Relaxed structures: Fm-3m Co2MnSi(110) on Pm-3m ErMg(110)

3 cells of Co2MnSi(110) on 3 of ErMg(110), with [1-1-2] along [1-11]; the film is strained by −4.9% and −4.9% in the plane and +5.4% along its normal. The learned potential PET-MAD placed the film on the substrate, for up to three pairs of terminations. DFT then relaxed up to 6 Å on each side of the interface, with the rest of the substrate held and the rest of the film rigid, and the same atoms of each slab alone.

The strained slab of Fm-3m Co2MnSi(110) alone (36 Co, 18 Mn and 18 Si atoms), relaxed in r2SCAN+rVV10:
72
Lattice="3.7485 5.3012 0 -7.497 5.3012 0 0 0 24" pbc="T T F"
Mn -0.008 2.715 6.74
Mn -6.256 4.482 6.74
Mn -1.258 6.249 6.74
Co -0.689 0.488 7.035
Si -2.507 1.832 6.987
Co -4.326 3.176 7.035
Si 2.491 3.599 6.987
Co -1.939 4.022 7.035
Co 0.673 4.943 7.035
Si -3.757 5.366 6.987
Co -5.575 6.71 7.035
Co -3.188 7.556 7.035
Si 0.616 0.948 8.943
Si -0.633 4.482 8.943
Si -1.883 8.017 8.943
Co -1.23 2.282 8.98
Co 1.213 3.148 8.98
Mn -3.132 3.599 9.016
Co -5.034 4.916 8.98
Mn 1.866 5.366 9.016
Co -2.48 5.816 8.98
Co -0.036 6.683 8.98
Mn -4.382 7.133 9.016
Co -3.729 9.35 8.98
Co -0.644 0.504 11.015
Si -2.507 1.832 10.994
Mn -0.008 2.715 11.016
Co -4.371 3.159 11.015
Si 2.491 3.599 10.994
Co -1.894 4.038 11.015
Mn -6.256 4.482 11.016
Co 0.627 4.926 11.015
Si -3.757 5.366 10.994
Mn -1.258 6.249 11.016
Co -5.62 6.693 11.015
Co -3.143 7.572 11.015
Si 0.616 0.948 13.038
Co -1.258 2.273 13.038
Co 1.241 3.157 13.038
Mn -3.132 3.599 13.038
Si -0.633 4.482 13.038
Co -5.006 4.924 13.038
Mn 1.866 5.366 13.038
Co -2.507 5.808 13.038
Co -0.008 6.691 13.038
Mn -4.382 7.133 13.038
Si -1.883 8.016 13.038
Co -3.757 9.342 13.038
Co -0.633 0.506 15.114
Si -2.507 1.832 15.114
Mn -0.008 2.715 15.114
Co -4.382 3.157 15.114
Si 2.491 3.599 15.114
Co -1.883 4.04 15.114
Mn -6.256 4.482 15.114
Co 0.616 4.924 15.114
Si -3.757 5.366 15.114
Mn -1.258 6.249 15.114
Co -5.631 6.691 15.114
Co -3.132 7.575 15.114
Si 0.616 0.948 17.19
Co -1.258 2.273 17.19
Co 1.241 3.157 17.19
Mn -3.132 3.599 17.19
Si -0.633 4.482 17.19
Co -5.006 4.924 17.19
Mn 1.866 5.366 17.19
Co -2.507 5.808 17.19
Co -0.008 6.691 17.19
Mn -4.382 7.133 17.19
Si -1.883 8.016 17.19
Co -3.757 9.342 17.19
